Relaxed structures from a DFT study of these cases:
- Ru in place of one Sc atom 0.2 Å below the Al/Sc-terminated Al3Sc(111) surface
- Ru in place of one Sc atom 2.6 Å below the Al/Sc-terminated Al3Sc(111) surface
- Ru in place of one Sc atom 4.9 Å below the Al/Sc-terminated Al3Sc(111) surface

They can include metastable forms, forms that only their symmetry keeps from distorting, and reference structures, such as a clean host or a free molecule. Many lattices were held, and may come from another functional. Learned potentials proposed many of the starting structures, and made any amorphous part.

A slab (54 Al, 1 Ru and 17 Sc atoms), relaxed in rev-vdW-DF2 with the first 24 atoms held:
72
Lattice="10.0212 0 0 -5.0106 8.6786 0 0 0 25.3" pbc="T T F"
Sc 3.34 0 5.5
Al 8.351 0 5.5
Al 0.835 1.446 5.5
Al 5.846 1.446 5.5
Sc -1.67 2.893 5.5
Al 3.34 2.893 5.5
Al 0.835 4.339 5.5
Al 5.846 4.339 5.5
Al -1.67 5.786 5.5
Sc 3.34 5.786 5.5
Al -4.176 7.232 5.5
Al 0.835 7.232 5.5
Al 1.67 0 7.862
Sc 6.681 0 7.862
Al -0.835 1.446 7.862
Al 4.176 1.446 7.862
Sc 1.67 2.893 7.862
Al 6.681 2.893 7.862
Al -0.835 4.339 7.862
Al 4.175 4.339 7.862
Sc -3.34 5.786 7.862
Al 1.67 5.786 7.862
Al -0.835 7.232 7.862
Al 4.175 7.232 7.862
Sc 0.004 0.005 10.236
Al 5.017 0.003 10.239
Al 2.505 1.453 10.239
Al 7.522 1.453 10.234
Al 0.008 2.895 10.244
Sc 5.012 2.896 10.235
Al -2.504 4.346 10.239
Al 2.508 4.347 10.234
Sc 0.002 5.792 10.236
Al 5.015 5.79 10.239
Al -2.504 7.234 10.236
Al 2.503 7.24 10.244
Sc 3.344 0.007 12.619
Al 8.353 0.002 12.599
Al 0.834 1.444 12.607
Al 5.85 1.451 12.598
Sc -1.667 2.897 12.626
Al 3.342 2.899 12.599
Al 0.835 4.343 12.6
Al 5.847 4.342 12.604
Al -1.671 5.79 12.6
Sc 3.342 5.791 12.626
Al -4.171 7.234 12.6
Al 0.833 7.231 12.607
Sc -3.33 5.804 14.944
Al 1.709 0.011 15.015
Al 4.174 1.445 14.97
Al -0.85 1.475 15.01
Sc 1.659 2.898 14.953
Al 6.692 2.899 14.97
Al -0.85 4.324 15.012
Al 4.175 4.352 14.97
Al 1.703 5.787 15.01
Al 4.168 7.212 15.012
Al -0.845 7.271 15.014
Sc 1.68 8.671 14.953
Ru 5.01 2.889 16.874
Sc 0.004 0.016 17.283
Sc 0.01 5.798 17.283
Al 5 0.079 17.44
Al 2.577 1.479 17.44
Al 7.457 4.308 17.44
Al 5.013 5.721 17.441
Al 7.454 1.501 17.464
Al -0.039 2.909 17.494
Al 2.583 4.315 17.463
Al 2.537 7.208 17.495
Al -2.479 7.278 17.535

A slab (54 Al, 1 Ru and 17 Sc atoms), relaxed in rev-vdW-DF2 with the first 24 atoms held:
72
Lattice="10.0212 0 0 -5.0106 8.6786 0 0 0 25.3" pbc="T T F"
Sc 3.34 0 5.5
Al 8.351 0 5.5
Al 0.835 1.446 5.5
Al 5.846 1.446 5.5
Sc -1.67 2.893 5.5
Al 3.34 2.893 5.5
Al 0.835 4.339 5.5
Al 5.846 4.339 5.5
Al -1.67 5.786 5.5
Sc 3.34 5.786 5.5
Al -4.176 7.232 5.5
Al 0.835 7.232 5.5
Al 1.67 0 7.862
Sc 6.681 0 7.862
Al -0.835 1.446 7.862
Al 4.176 1.446 7.862
Sc 1.67 2.893 7.862
Al 6.681 2.893 7.862
Al -0.835 4.339 7.862
Al 4.175 4.339 7.862
Sc -3.34 5.786 7.862
Al 1.67 5.786 7.862
Al -0.835 7.232 7.862
Al 4.175 7.232 7.862
Al 5.019 0.005 10.237
Al 7.516 1.444 10.235
Al 2.505 1.456 10.237
Al 0.008 2.893 10.236
Sc 5.013 2.898 10.239
Al -2.511 4.348 10.238
Al 2.503 4.339 10.235
Sc -0.003 5.789 10.243
Al 5.022 5.785 10.238
Al -2.504 7.235 10.24
Al 2.501 7.239 10.236
Sc -5.007 8.677 10.244
Sc 3.354 0.024 12.601
Al 0.83 1.43 12.623
Al 5.842 1.464 12.619
Sc -1.661 2.884 12.611
Al 3.356 2.898 12.62
Al 5.846 4.34 12.579
Al 0.823 4.358 12.616
Al -1.685 5.792 12.596
Sc 3.329 5.789 12.612
Al -4.162 7.221 12.599
Al 0.824 7.221 12.623
Al 3.363 8.677 12.615
Ru 6.656 5.728 14.56
Sc 6.691 0.009 14.932
Sc 1.672 2.905 14.933
Al 4.152 1.407 15.014
Al -0.853 1.496 15.013
Al 6.69 2.981 14.993
Al -0.92 4.39 15.005
Al 4.247 4.392 14.993
Al 1.719 5.794 15.014
Al -0.912 7.201 14.998
Al 4.26 7.184 15.007
Al -3.329 8.595 14.998
Sc -0.019 0.048 17.321
Sc 4.989 2.861 17.317
Sc 0.047 5.795 17.323
Al -2.539 7.178 17.34
Al 2.506 1.438 17.433
Al -0.025 2.914 17.42
Al 7.473 4.412 17.36
Al 5.078 5.787 17.365
Al 2.526 7.229 17.423
Al -0.007 8.673 17.433
Al 7.517 1.487 17.46
Al 2.534 4.357 17.462

A slab (54 Al, 1 Ru and 17 Sc atoms), relaxed in rev-vdW-DF2 with the first 24 atoms held:
72
Lattice="10.0212 0 0 -5.0106 8.6786 0 0 0 25.3" pbc="T T F"
Sc 3.34 0 5.5
Al 8.351 0 5.5
Al 0.835 1.446 5.5
Al 5.846 1.446 5.5
Sc -1.67 2.893 5.5
Al 3.34 2.893 5.5
Al 0.835 4.339 5.5
Al 5.846 4.339 5.5
Al -1.67 5.786 5.5
Sc 3.34 5.786 5.5
Al -4.176 7.232 5.5
Al 0.835 7.232 5.5
Al 1.67 0 7.862
Sc 6.681 0 7.862
Al -0.835 1.446 7.862
Al 4.176 1.446 7.862
Sc 1.67 2.893 7.862
Al 6.681 2.893 7.862
Al -0.835 4.339 7.862
Al 4.175 4.339 7.862
Sc -3.34 5.786 7.862
Al 1.67 5.786 7.862
Al -0.835 7.232 7.862
Al 4.175 7.232 7.862
Sc 9.98 0.004 10.225
Al 7.483 1.442 10.244
Al 0.011 2.88 10.243
Sc 5.032 2.935 10.208
Sc 0.015 5.751 10.21
Al 5.028 5.802 10.247
Al 2.477 7.242 10.243
Al 4.977 0.002 10.286
Al 2.538 1.398 10.313
Al 2.506 4.312 10.25
Al -2.514 4.375 10.252
Al -2.47 7.289 10.311
Al 8.314 0.004 12.599
Al 0.8 1.441 12.597
Al 5.758 1.392 12.576
Al 3.317 2.79 12.582
Sc 8.334 2.914 12.587
Al 5.823 4.332 12.59
Al 0.814 4.355 12.591
Sc 3.336 5.773 12.588
Al -1.687 5.903 12.581
Al 0.755 7.287 12.58
Al 5.816 7.251 12.594
Ru 2.921 0.02 12.8
Sc 6.663 0.006 14.95
Al 4.1 1.399 14.889
Sc 1.607 2.925 14.913
Al 6.657 2.891 14.947
Al 1.643 5.794 14.942
Sc 6.618 5.764 14.92
Al -0.909 7.302 14.885
Al 1.613 0.014 14.995
Al 9.118 1.486 14.97
Al -0.89 4.345 14.959
Al 4.116 4.336 14.95
Al 4.102 7.203 14.978
Sc 9.952 0.006 17.244
Sc 4.95 2.883 17.219
Sc -0.06 5.807 17.216
Al 4.891 0 17.375
Al 2.445 1.426 17.426
Al 7.467 4.333 17.431
Al 7.482 1.492 17.478
Al -0.075 2.921 17.455
Al 2.459 4.364 17.469
Al 4.929 5.772 17.454
Al 2.462 7.203 17.452
Al -2.563 7.262 17.462
